Relaxed point defects in CuGaSi2O6 (C2/c)

Each is one defect in a periodic cell, named by the atoms that it adds and removes. Nearby atoms may have rearranged, and its site needn't be the most stable one. Unless it was free, the lattice is the bulk crystal's, which may come from another functional.

Ga in place of one Si atom (Cu8Ga9O48Si15, charge -3), loosely relaxed in r2SCAN:
80
Lattice="-9.6139 0 0.0299 -1.8231 8.7081 4.9749 1.8231 8.7081 -4.9749" pbc="T T T"
O -6.957 9.391 -4.389
Ga -4.948 9.415 -4.051
Ga -8.214 7.989 -3.73
Si -1.449 9.662 -3.717
O -0.051 6.684 -3.301
O 0.072 9.443 -3.14
O -4.735 11.021 -3.01
O -2.438 8.859 -2.693
O -7.328 4.764 -2.446
O -5.194 8.476 -2.409
O -0.529 4.381 -2.188
O -0.489 13.084 -2.217
O -3.076 3.752 -1.756
O -7.769 8.076 -1.821
O -2.981 12.547 -1.659
O -2.916 6.474 -1.647
Si -6.192 7.989 -1.297
Si -2.438 7.971 -1.336
O -7.694 10.774 -1.315
Cu 0.399 15.144 -1.273
Si -1.546 3.568 -1.19
Ga -4.37 5.262 -1.191
Cu -9.09 6.338 -1.191
Ga -9.148 9.583 -1.231
Cu -4.399 10.677 -1.16
Ga -4.394 13.895 -1.171
O -1.122 2.044 -1.116
Si -7.292 3.774 -1.139
Si -7.256 12.281 -1.101
Si -1.462 12.376 -1.127
O -5.755 6.518 -0.752
O -0.909 10.905 -0.771
O -5.699 3.742 -0.657
O -0.914 8.125 -0.721
O -5.745 12.519 -0.488
O -3.393 8.588 -0.176
O -8.256 12.955 -0.015
O -8.135 4.332 0.103
O -6.186 8.918 0.063
O -1.463 4.332 0.236
O -6.141 16.343 0.212
O -1.387 13.202 0.285
O -3.927 5.1 0.734
O -8.745 9.313 0.681
O -8.801 6.569 0.798
O -3.895 13.648 0.817
O -8.765 15.322 0.761
O -3.995 10.872 0.861
Cu -5.037 15.17 1.071
O -3.695 2.479 1.156
Ga -0.507 7.888 1.185
Si -7.194 9.434 1.213
Si -3.385 9.425 1.215
Cu -0.455 11.118 1.231
Ga -5.277 3.506 1.334
Si -2.392 5.107 1.301
Cu -5.294 6.806 1.297
Si -8.194 13.928 1.298
Cu -8.927 2.422 1.356
Ga -5.373 12.125 1.401
Si -2.366 13.899 1.375
Si -8.097 5.312 1.568
O -1.85 6.588 1.626
O -6.782 10.893 1.743
O -6.46 5.026 1.838
O -1.852 9.36 1.77
O -6.669 13.743 1.88
O -4.346 8.625 2.257
O -9.089 4.19 2.353
O -7.067 8.38 2.457
O -9.683 8.188 3.097
O -7.982 6.188 3.175
O -9.801 11.133 3.213
O -4.931 6.555 3.647
Si -8.146 7.809 3.594
Ga -1.397 9.671 3.7
Si -4.323 8.023 3.782
Cu -7.523 10.281 4.002
O -2.778 8.063 4.284
O -5.194 8.947 4.778

Ga in place of one Si atom (Cu8Ga9O48Si15, charge -1), relaxed in r2SCAN:
80
Lattice="-9.6139 0 0.0299 -1.8231 8.7081 4.9749 1.8231 8.7081 -4.9749" pbc="T T T"
O -7.075 9.27 -4.277
Ga 1.352 7.854 -3.751
Cu -3.396 6.812 -3.709
Ga -5.322 9.41 -3.741
Si -1.408 9.68 -3.709
O -0.219 6.821 -3.559
O -4.71 11.025 -3.32
O 0.116 9.488 -3.152
O -2.411 8.88 -2.707
O -0.566 4.634 -2.209
O -0.544 13.348 -2.205
O -5.325 8.618 -2.08
O -3.023 3.784 -1.758
O -7.915 7.925 -1.757
O -3.001 12.551 -1.736
O -3.025 6.612 -1.559
O -7.604 10.627 -1.362
Ga -4.354 5.231 -1.262
Si -2.428 8.077 -1.284
Cu -4.569 10.511 -1.265
O -5.999 14.848 -1.252
Si -7.11 3.406 -1.194
Si -1.479 3.703 -1.196
Cu -9.107 6.239 -1.211
Si -6.362 7.769 -1.214
Ga -9.159 9.576 -1.197
Si -7.131 12.143 -1.225
Si -1.47 12.437 -1.182
Ga -4.368 13.911 -1.25
Cu -9.165 14.978 -1.177
O -5.943 6.226 -1.094
O -0.865 2.248 -0.959
O -0.855 10.982 -0.906
O -5.552 3.572 -0.7
O -0.877 8.136 -0.724
O -5.593 12.273 -0.654
O -8.092 4.262 -0.219
O -3.318 8.968 -0.232
O -8.127 12.944 -0.216
O -1.482 4.469 0.246
O -6.162 16.945 0.236
O -6.317 8.375 0.325
O -1.482 13.208 0.262
O -4.008 5.154 0.7
O -8.757 9.302 0.749
O -4.033 13.854 0.714
O -8.776 6.453 0.931
O -8.793 15.131 0.984
O -3.631 2.506 1.131
O -3.688 11.171 1.107
Cu -9.881 2.403 1.232
Si -8.104 5.028 1.234
Ga -0.465 7.841 1.207
Cu -0.471 11.163 1.243
Si -8.147 13.692 1.238
Ga -5.209 3.539 1.298
Si -2.464 5.282 1.253
Cu -5.265 6.806 1.278
Si -7.206 9.338 1.306
Si -3.242 9.649 1.253
Ga -5.266 12.18 1.291
Si -2.489 14.008 1.261
O -2.024 6.806 1.388
O -6.573 10.785 1.574
O -6.547 5.016 1.75
O -1.696 9.5 1.806
O -6.595 13.624 1.781
O -9.02 4.078 2.233
O -9.042 12.727 2.245
O -4.248 8.847 2.252
O -7.222 8.562 2.735
O -9.747 7.915 3.183
O -4.941 6.644 3.454
Si -8.198 7.69 3.71
Si -4.278 8.075 3.695
O -9.395 10.588 3.7
Ga -1.379 9.545 3.755
Cu -6.257 10.574 3.76
O -2.732 8.061 4.212
O -5.144 9.042 4.718

Si in place of one O atom (Cu8Ga8O47Si17, charge +2), loosely relaxed in r2SCAN:
80
Lattice="-9.6139 0 0.0299 -1.8231 8.7081 4.9749 1.8231 8.7081 -4.9749" pbc="T T T"
O -5.011 8.724 -4.842
Cu -7.711 10.168 -3.86
Cu -3.173 6.701 -3.664
Si -1.539 9.547 -3.689
Si -5.591 9.694 -3.458
Ga 1.038 7.74 -3.411
O -4.583 10.912 -3.241
O 0.011 9.398 -3.089
O -0.139 6.376 -3.037
O -7.247 4.801 -2.653
O -2.51 8.987 -2.517
O -0.462 12.921 -2.424
O -5.335 8.662 -2.209
O -2.96 12.468 -1.854
O -3.035 3.665 -1.847
O -2.915 6.511 -1.715
O -7.854 8.058 -1.653
Si -7.148 3.759 -1.381
Ga -4.332 5.273 -1.274
O -7.79 10.842 -1.332
Si -1.447 12.339 -1.269
Ga -4.315 13.84 -1.258
Cu -0.002 14.848 -1.318
Si -1.519 3.55 -1.229
Si -2.453 7.978 -1.231
Cu -4.217 10.715 -1.22
Si -7.261 12.341 -1.243
Cu 0.295 6.187 -1.118
Si -6.292 7.961 -1.101
Ga -9.181 9.598 -1.099
O -5.634 3.753 -0.754
O -5.744 6.486 -0.788
O -0.949 10.894 -0.783
O -1.003 2.112 -0.697
O -0.91 8.113 -0.666
O -5.723 12.496 -0.679
O -5.43 15.291 -0.61
O -1.06 16.329 -0.353
O -8.191 13.325 -0.273
O -8.148 4.144 -0.175
O -1.382 4.586 0.008
O -3.451 8.394 -0.023
O -3.437 17.253 -0.007
O -1.358 13.328 0.051
O -6.236 8.766 0.317
O -3.888 5.028 0.625
O -3.868 13.565 0.654
O -3.78 2.305 0.805
O -8.679 6.485 0.785
O -8.756 9.25 0.818
O -3.962 10.814 0.766
O -8.558 15.613 0.837
Cu -9.963 11.183 1.117
Ga -5.202 3.566 1.189
Si -8.143 5.022 1.197
Si -2.352 5.119 1.184
Ga -10.036 7.766 1.226
Si -3.359 9.4 1.246
Ga -5.267 12.168 1.208
Si -8.041 14.024 1.183
Cu -5.31 6.729 1.263
Si -7.225 9.566 1.317
Si -2.373 13.661 1.284
O -6.797 11.088 1.53
O -1.843 6.581 1.652
O -1.77 9.384 1.697
O -6.621 4.971 1.814
O -6.554 13.832 1.78
O -9.127 4.321 2.267
O -2.311 12.612 2.525
O -4.159 8.913 2.575
O -7.09 8.897 2.841
O -9.484 11.039 3.028
O -4.853 6.504 3.218
O -9.37 7.531 3.184
Ga -1.375 10.008 3.447
Si -7.884 7.923 3.834
Si -4.304 7.885 3.818
Cu -6.186 10.676 3.774
Si -10.313 8.111 4.556

Si in place of one O atom (Cu8Ga8O47Si17, charge -2), loosely relaxed in r2SCAN:
80
Lattice="-9.6139 0 0.0299 -1.8231 8.7081 4.9749 1.8231 8.7081 -4.9749" pbc="T T T"
O -6.924 8.983 -4.389
Ga 1.365 7.71 -3.81
Si -1.415 9.519 -3.767
Cu -3.522 6.753 -3.68
Si -5.427 9.289 -3.742
O -0.034 6.524 -3.289
O 0.092 9.253 -3.225
Si -5.379 11.335 -3.046
O -2.426 8.69 -2.785
O -5.284 8.142 -2.553
O -0.52 4.189 -2.228
O -0.52 13.186 -2.203
O -7.794 7.97 -1.854
O -3.015 3.633 -1.722
O -7.879 10.854 -1.697
O -2.985 12.587 -1.676
O -2.963 6.444 -1.588
Si -6.269 7.827 -1.29
Si -2.407 7.929 -1.337
Ga 0.416 9.583 -1.331
Si -7.136 12.256 -1.322
Cu -8.727 14.867 -1.274
Si -7.214 3.588 -1.158
Ga -4.384 5.166 -1.193
Cu -9.044 6.264 -1.225
Cu -4.389 10.719 -1.163
Si -1.467 12.344 -1.172
Si -1.493 3.537 -1.104
Ga -4.389 13.969 -1.127
O -1.013 10.819 -0.992
O -5.612 3.62 -0.786
O -0.916 2.087 -0.71
O -5.773 6.403 -0.742
O -0.885 8.094 -0.749
O -5.751 15.302 -0.668
O -5.739 12.638 -0.48
O -3.363 8.716 -0.275
O -8.111 4.546 -0.166
O -8.166 12.676 -0.051
O -6.203 0.277 0.004
O -6.224 8.842 0
O -1.442 4.426 0.255
O -1.377 13.012 0.32
O -8.741 9.427 0.628
O -3.963 4.99 0.732
O -8.785 6.664 0.849
O -3.911 13.699 0.807
O -8.739 15.082 0.763
O -3.87 10.948 0.905
O -3.614 2.351 1.09
Cu -9.397 2.403 1.183
Ga -0.526 7.888 1.176
Si -7.185 9.454 1.165
Si -3.325 9.469 1.166
Si -8.145 13.668 1.229
Ga -5.148 3.409 1.319
Si -2.428 5.184 1.304
Cu -5.3 6.753 1.293
Cu -9.956 11.153 1.287
Ga -5.269 12.22 1.329
Si -8.194 5.243 1.353
Si -2.384 13.753 1.362
O -1.993 6.709 1.467
O -6.622 10.877 1.639
O -1.801 9.41 1.779
O -6.626 13.684 1.878
O -6.73 5.447 2.005
O -4.306 8.668 2.192
O -9.123 13.088 2.383
O -7.144 8.502 2.499
O -9.255 4.815 2.576
O -9.647 8.066 3.117
O -9.658 10.855 3.45
O -4.814 6.508 3.564
Si -8.101 7.978 3.704
Si -4.262 7.978 3.676
Ga -1.398 9.51 3.72
Cu -6.301 10.577 3.75
O -2.74 8.02 4.214
O -5.194 8.917 4.655

Si in place of one O atom (Cu8Ga8O47Si17, charge -4), loosely relaxed in r2SCAN:
80
Lattice="-9.6139 0 0.0299 -1.8231 8.7081 4.9749 1.8231 8.7081 -4.9749" pbc="T T T"
O -6.982 9.311 -4.288
Ga 1.317 7.823 -3.824
Si -5.439 9.427 -3.762
Si -1.552 9.404 -3.745
Cu -3.732 6.812 -3.515
O -0.093 6.616 -3.366
O -0.022 9.412 -3.214
O -4.939 10.809 -3.097
O -5.323 8.111 -2.803
O -2.399 8.472 -2.702
O -0.518 4.293 -2.274
O -0.458 12.96 -2.193
O -6.689 6.049 -1.993
O -7.851 8.243 -1.982
O -3.015 3.666 -1.784
O -7.782 10.965 -1.727
O -3.05 12.417 -1.721
Si -6.358 7.602 -1.602
Cu -8.937 6.289 -1.254
O -2.256 6.258 -1.28
Ga -9.069 9.645 -1.258
Cu 0.47 15.014 -1.312
O -7.85 2.085 -1.158
Cu -4.463 2.153 -1.209
Si -1.516 3.594 -1.187
Ga -4.189 5.659 -1.189
Si -2.055 7.818 -1.238
Si -1.514 12.261 -1.168
Si -7.257 12.404 -1.195
Ga -4.342 13.983 -1.205
Si -7.271 3.553 -1.13
Cu -5.007 10.317 -1.042
O -0.992 10.771 -0.917
O -5.737 15.276 -0.909
O -0.976 2.133 -0.803
O -0.517 8.054 -0.723
O -5.675 12.439 -0.708
O -5.817 3.578 -0.439
O -8.219 4.53 -0.164
O -2.882 8.677 -0.188
O -8.218 12.919 -0.039
O -6.196 0.253 0.101
Si -5.608 8.516 0.205
O -1.49 13.116 0.217
O -1.426 4.304 0.292
O -8.908 15.142 0.631
O -8.737 9.551 0.723
O -3.97 13.827 0.716
O -3.694 11.135 0.936
O -3.989 2.143 1.01
O -3.91 4.895 0.96
Cu -5.101 6.556 1.015
O -8.547 6.78 1.094
Si -3.396 9.549 1.1
Cu -0.461 2.406 1.227
Si -8.114 5.267 1.31
Ga -10.035 7.972 1.289
Si -7.173 9.589 1.285
Cu -0.47 11.126 1.285
Ga -5.271 12.273 1.268
Si -2.443 13.846 1.309
Ga -5.328 3.427 1.389
Si -2.363 5.079 1.371
Si -8.218 13.861 1.438
O -6.566 13.753 1.611
O -1.761 6.555 1.672
O -6.687 11.087 1.656
O -1.766 9.449 1.8
O -6.587 5.019 1.857
O -9.104 12.642 2.243
O -9.1 4.597 2.407
O -4.176 9.064 2.476
O -7.184 8.893 2.768
O -9.652 8.132 3.201
O -4.754 6.521 3.321
Si -8.106 8.037 3.749
Si -4.267 8.005 3.673
Ga -1.464 9.572 3.713
O -2.747 8.087 4.274
O -5.256 8.606 4.802

Si in place of one O atom (Cu8Ga8O47Si17, charge +1, atomic moments summing to 0.8 μB), loosely relaxed in r2SCAN:
80
Lattice="-9.6139 0 0.0299 -1.8231 8.7081 4.9749 1.8231 8.7081 -4.9749" pbc="T T T"
O -5.018 8.756 -4.808
Cu -7.674 10.141 -3.948
Cu -3.2 6.722 -3.663
Si -1.55 9.55 -3.704
Ga 1.076 7.854 -3.498
Si -5.579 9.769 -3.443
O -4.506 10.92 -3.188
O -0.087 6.454 -3.061
O -0.028 9.453 -3.066
O -7.219 4.798 -2.653
O -2.523 8.97 -2.538
O -0.452 12.937 -2.424
O -5.367 8.716 -2.198
O -3.008 3.696 -1.84
O -2.938 12.512 -1.848
O -2.916 6.517 -1.714
O -7.883 8.034 -1.624
Si -7.147 3.77 -1.381
Ga -4.321 5.265 -1.282
O -7.731 10.758 -1.276
Si -1.43 12.366 -1.256
Cu 0.1 14.826 -1.322
Si -1.493 3.581 -1.23
Si -2.45 7.986 -1.234
Cu -4.15 10.727 -1.199
Si -7.233 12.264 -1.237
Ga -4.343 13.849 -1.248
Cu 0.37 6.258 -1.129
Si -6.315 7.969 -1.119
Ga -9.185 9.58 -1.1
O -5.731 6.495 -0.841
O -0.935 10.912 -0.79
O -1.007 2.126 -0.743
O -5.641 3.767 -0.739
O -0.919 8.122 -0.652
O -5.699 12.465 -0.668
O -5.52 15.262 -0.588
O -1.115 16.187 -0.487
O -8.161 4.162 -0.188
O -8.186 13.171 -0.243
Si -8.57 16.891 -0.242
O -1.372 4.584 0.031
O -3.46 8.43 -0.046
O -3.421 17.254 -0.021
O -1.346 13.327 0.073
O -6.247 8.718 0.335
O -3.888 5.025 0.62
O -3.849 13.615 0.655
O -3.799 2.3 0.772
O -8.717 6.469 0.837
O -8.765 9.244 0.835
O -3.925 10.846 0.78
O -8.411 15.496 0.771
Cu -9.955 11.21 1.104
Ga -5.186 3.589 1.196
Si -8.172 5 1.209
Si -2.355 5.134 1.185
Cu -5.389 6.721 1.212
Si -3.361 9.41 1.246
Ga -5.252 12.174 1.228
Si -8.003 13.957 1.163
Ga -10.06 7.783 1.27
Si -7.23 9.516 1.346
Si -2.352 13.736 1.289
O -1.888 6.609 1.61
O -6.728 11.011 1.605
O -1.776 9.384 1.699
O -6.65 4.949 1.817
O -6.521 13.741 1.778
O -9.126 4.26 2.282
O -4.204 8.919 2.539
O -2.292 12.697 2.54
O -7.14 8.816 2.851
O -9.468 11.06 2.998
O -4.988 6.537 3.15
O -9.474 7.555 3.226
Ga -1.342 10.008 3.445
Si -4.341 7.865 3.765
Cu -6.195 10.68 3.762
Si -7.985 7.896 3.857

Si in place of one O atom (Cu8Ga8O47Si17, charge -3, atomic moments summing to 0.8 μB), loosely relaxed in r2SCAN:
80
Lattice="-9.6139 0 0.0299 -1.8231 8.7081 4.9749 1.8231 8.7081 -4.9749" pbc="T T T"
O -6.975 9.327 -4.275
Ga 1.285 7.833 -3.843
Si -1.549 9.439 -3.771
Si -5.425 9.396 -3.736
Cu -3.704 6.809 -3.624
O -0.136 6.648 -3.412
O -0.024 9.454 -3.229
O -4.928 10.796 -3.11
O -5.339 8.08 -2.778
O -2.424 8.579 -2.698
O -0.544 4.381 -2.254
O -0.455 12.969 -2.19
O -7.922 8.198 -1.993
O -6.613 6.023 -1.945
O -3.041 3.736 -1.74
O -7.791 10.938 -1.66
O -3.039 12.406 -1.73
Si -6.428 7.601 -1.603
O -2.55 6.367 -1.361
Ga -9.099 9.616 -1.253
Cu -9.137 14.992 -1.256
Si -1.513 3.627 -1.181
Ga -4.238 5.426 -1.183
Cu -9.016 6.268 -1.249
Si -2.161 7.897 -1.237
Si -1.51 12.262 -1.162
Si -7.239 12.38 -1.178
Ga -4.332 13.976 -1.222
Si -7.25 3.555 -1.14
Cu -5.027 10.283 -1.036
O -0.982 10.778 -0.898
O -5.745 15.239 -0.907
O -0.97 2.164 -0.832
O -0.606 8.009 -0.719
O -5.66 12.422 -0.686
O -5.779 3.613 -0.469
O -8.211 4.494 -0.169
O -2.91 8.796 -0.154
O -8.152 12.978 -0.017
O -6.189 0.209 0.121
Si -5.616 8.5 0.168
O -1.497 13.117 0.223
O -1.41 4.379 0.27
O -8.742 9.495 0.727
O -3.988 13.835 0.703
O -8.907 15.16 0.675
O -3.984 2.174 0.937
O -3.89 4.888 0.925
Cu -4.967 6.558 0.926
O -3.673 11.179 1.022
O -8.561 6.733 1.075
Si -3.245 9.646 1.187
Cu -10.067 2.408 1.28
Si -8.112 5.226 1.303
Ga -10.014 7.937 1.301
Si -7.172 9.545 1.293
Cu -9.981 11.143 1.278
Ga -5.278 12.253 1.267
Si -2.461 13.868 1.288
Ga -5.348 3.406 1.39
Si -2.349 5.097 1.385
Si -8.208 13.884 1.462
O -1.785 6.584 1.673
O -6.684 11.051 1.681
O -6.549 13.751 1.745
O -6.58 4.996 1.848
O -1.694 9.496 1.838
O -9.095 12.669 2.237
O -9.089 4.525 2.392
O -4.15 9.011 2.392
O -7.177 8.844 2.775
O -9.653 8.097 3.214
O -4.761 6.529 3.284
Si -4.256 8.004 3.646
Si -8.112 8.004 3.761
Ga -1.417 9.591 3.75
O -9.608 10.777 3.79
Cu -6.299 10.786 3.771
O -2.739 8.108 4.253
O -5.24 8.632 4.771

Si in place of one Ga atom (Cu8Ga7O48Si17, charge +1), loosely relaxed in r2SCAN:
80
Lattice="-9.6139 0 0.0299 -1.8231 8.7081 4.9749 1.8231 8.7081 -4.9749" pbc="T T T"
O -4.539 8.53 -4.685
O -6.977 9.383 -4.271
Cu -3.518 6.817 -3.713
Ga 1.331 7.868 -3.697
Si -5.439 9.484 -3.693
Si -1.492 9.489 -3.685
O -4.866 10.961 -3.537
O -0.071 6.606 -3.272
O 0.057 9.437 -3.113
O -2.405 8.882 -2.476
O -0.509 12.998 -2.397
O -5.41 8.854 -2.177
O -3.029 12.389 -1.854
O -3.056 3.636 -1.842
O -2.898 6.448 -1.674
O -7.892 8.058 -1.714
Si -7.216 3.612 -1.281
Si -1.508 3.56 -1.286
Ga -4.339 5.22 -1.279
Cu -8.958 6.191 -1.327
O -7.747 10.781 -1.325
Si -1.49 12.341 -1.261
Ga -4.362 13.924 -1.277
Si -6.336 7.943 -1.176
Si -2.416 7.894 -1.18
Ga 0.428 9.587 -1.182
Cu -4.411 10.616 -1.244
Si -7.213 12.279 -1.241
Cu 0.366 14.945 -1.186
O -5.843 15.109 -1.073
O -5.758 6.469 -0.984
O -0.985 2.097 -0.868
O -0.932 10.901 -0.773
O -5.68 3.721 -0.706
O -5.661 12.402 -0.714
O -0.904 8.002 -0.47
O -8.176 4.537 -0.295
O -8.149 13.24 -0.293
O -3.449 8.464 -0.059
O -1.455 13.316 0.047
O -3.371 17.221 -0.02
O -1.421 4.499 0.055
O -6.327 8.597 0.331
O -3.913 5.081 0.643
O -3.97 13.78 0.645
O -3.864 2.221 0.834
O -8.856 9.201 0.827
O -3.839 10.905 0.807
O -8.827 6.633 1.095
O -8.636 15.387 1.066
Cu -9.998 2.456 1.234
Ga -5.264 3.497 1.21
Si -8.174 5.151 1.239
Si -2.366 5.165 1.197
Cu -5.324 6.789 1.242
Si -3.336 9.438 1.243
Cu -0.46 11.193 1.238
Ga -5.274 12.168 1.213
Si -8.099 13.891 1.22
Si -2.435 13.868 1.229
Si -0.481 7.82 1.27
Si -7.281 9.475 1.326
O -6.768 10.978 1.473
O -1.747 6.635 1.575
O -6.627 5.027 1.766
O -1.754 9.237 1.767
O -6.561 13.727 1.769
O -9.095 4.174 2.19
O -9.063 13.014 2.209
O -4.287 8.917 2.452
O -2.367 12.871 2.522
O -7.199 8.837 2.839
O -9.692 8.038 3.062
O -4.812 6.505 3.273
O -9.631 10.85 3.431
Ga -1.411 9.572 3.719
Si -8.177 7.893 3.752
Si -4.257 7.934 3.754
Cu -6.246 10.604 3.763
O -2.695 7.972 4.304
